Relaxed structures: Al0.625Ga0.375As/GaP0.6875Sb0.3125 on GaAs(110)

Each layer is strained to the substrate's lattice, and an alloy is one quasirandom cell.

A superlattice of the two layers (Al20As32Ga44P22Sb10), relaxed in r2SCAN:
128
Lattice="7.9917 0 0 0 11.302 0 0 0 31.992" pbc="T T T"
Al 3.996 0.059 0.894
As 1.993 4.228 1.025
As 6 4.231 1.018
Al 0.002 5.66 0.96
As 2.011 9.892 1.045
As 5.979 9.897 1.079
Al 0 11.258 1.133
Ga 3.996 5.588 1.175
As 3.996 1.394 2.973
Al 1.996 2.806 3.015
Al 5.997 2.807 3.012
As 0.001 7.07 2.983
Al 2.006 8.477 3.05
As 0.001 1.402 3.091
As 3.994 7.068 3.104
Al 5.985 8.472 3.063
As 1.997 4.224 5.019
As 5.994 4.225 5.021
Ga 0.001 5.651 5.002
As 5.998 9.886 5.049
Ga 3.995 11.296 5.014
Ga 3.994 5.638 5.075
As 1.994 9.884 5.051
Al 0 11.299 5.084
As 3.995 1.414 7.025
Al 1.998 2.828 7.032
Al 5.993 2.829 7.039
As 0 7.048 7.026
Ga 1.999 8.469 7.049
Ga 5.991 8.464 7.034
As 0 1.418 7.066
As 3.994 7.051 7.065
As 1.995 4.226 9.044
Al 0.001 5.646 9.044
As 5.993 9.886 9.022
Al 3.996 11.298 9.035
As 5.996 4.227 9.054
Ga 3.994 5.64 9.06
As 1.997 9.884 9.056
Al 7.99 11.296 9.052
Al 1.999 2.81 11.045
As 3.998 7.063 11.046
As 7.989 7.061 11.049
Al 5.992 8.474 11.008
As 4 1.404 11.055
As 7.987 1.407 11.051
Al 5.992 2.828 11.071
Al 1.999 8.469 11.058
As 2 4.219 13.041
Ga 3.984 5.64 13.032
As 5.998 9.893 12.988
Al 0.004 0.01 13.058
Ga 3.994 0.009 13.087
As 5.993 4.227 13.09
Ga 0.014 5.642 13.057
As 1.996 9.89 13.061
Ga 5.993 8.396 14.908
As 0.023 1.44 15.045
As 3.969 7.036 15.031
As 3.974 1.436 15.106
Al 5.996 2.838 15.128
Al 1.997 2.876 15.087
As 0.027 7.034 15.077
Ga 2 8.523 15.092
P 2.001 4.236 17.036
P 5.991 4.237 17.045
Ga 3.995 5.564 16.998
Sb 5.995 9.875 17.017
Ga 0.128 0.058 17.065
Ga 0.001 5.568 17.077
P 1.999 9.889 17.053
Ga 3.873 0.06 17.154
P 0.024 1.559 18.894
P 3.968 6.933 18.902
Ga 2.007 8.326 18.868
P 3.973 1.535 19.041
Ga 1.998 2.89 19.01
Ga 5.994 2.862 18.989
P 0.024 6.941 19.016
Ga 5.98 8.185 18.961
Ga 7.988 0.164 20.744
Ga 3.978 5.55 20.81
Sb 1.998 9.898 20.943
Sb 5.984 9.889 20.918
Ga 3.987 0.25 21.038
P 2.006 4.247 20.963
P 5.989 4.248 20.962
Ga 0.029 5.612 21.012
Sb 0.009 1.485 22.968
P 3.965 1.544 23.035
Ga 2.104 2.994 22.989
Ga 5.871 2.966 23.005
P 0.046 6.959 23.028
Sb 3.986 7.001 22.971
Ga 6.173 8.374 22.993
Ga 1.861 8.499 23.125
Ga 3.871 0.119 24.994
P 2 4.248 25.012
P 5.989 4.251 25.002
Ga 0.002 5.587 24.995
P 1.998 9.895 25.04
Ga 0.129 0.028 25.129
Ga 3.994 5.52 25.09
Sb 5.989 9.883 25.064
P 3.97 1.532 26.946
P 0.025 1.553 26.916
Ga 6 2.85 26.92
P 3.96 6.939 26.945
Ga 2.014 8.337 26.863
Ga 1.992 2.888 26.967
P 0.022 6.953 26.954
Ga 5.965 8.188 27.014
Ga 7.986 0.159 28.764
Ga 3.981 5.549 28.839
Ga 3.994 0.237 28.944
P 2 4.247 28.933
P 5.986 4.248 28.886
Sb 1.999 9.896 28.933
Ga 0.009 5.618 28.955
Sb 5.989 9.883 28.977
P 4 1.514 30.946
Ga 2.118 2.944 30.923
Ga 5.874 2.961 30.902
Sb 7.986 1.474 30.983
P 0 6.981 30.975
Sb 4.006 6.998 31.006
Ga 1.857 8.436 31.077
Ga 6.147 8.448 31.122
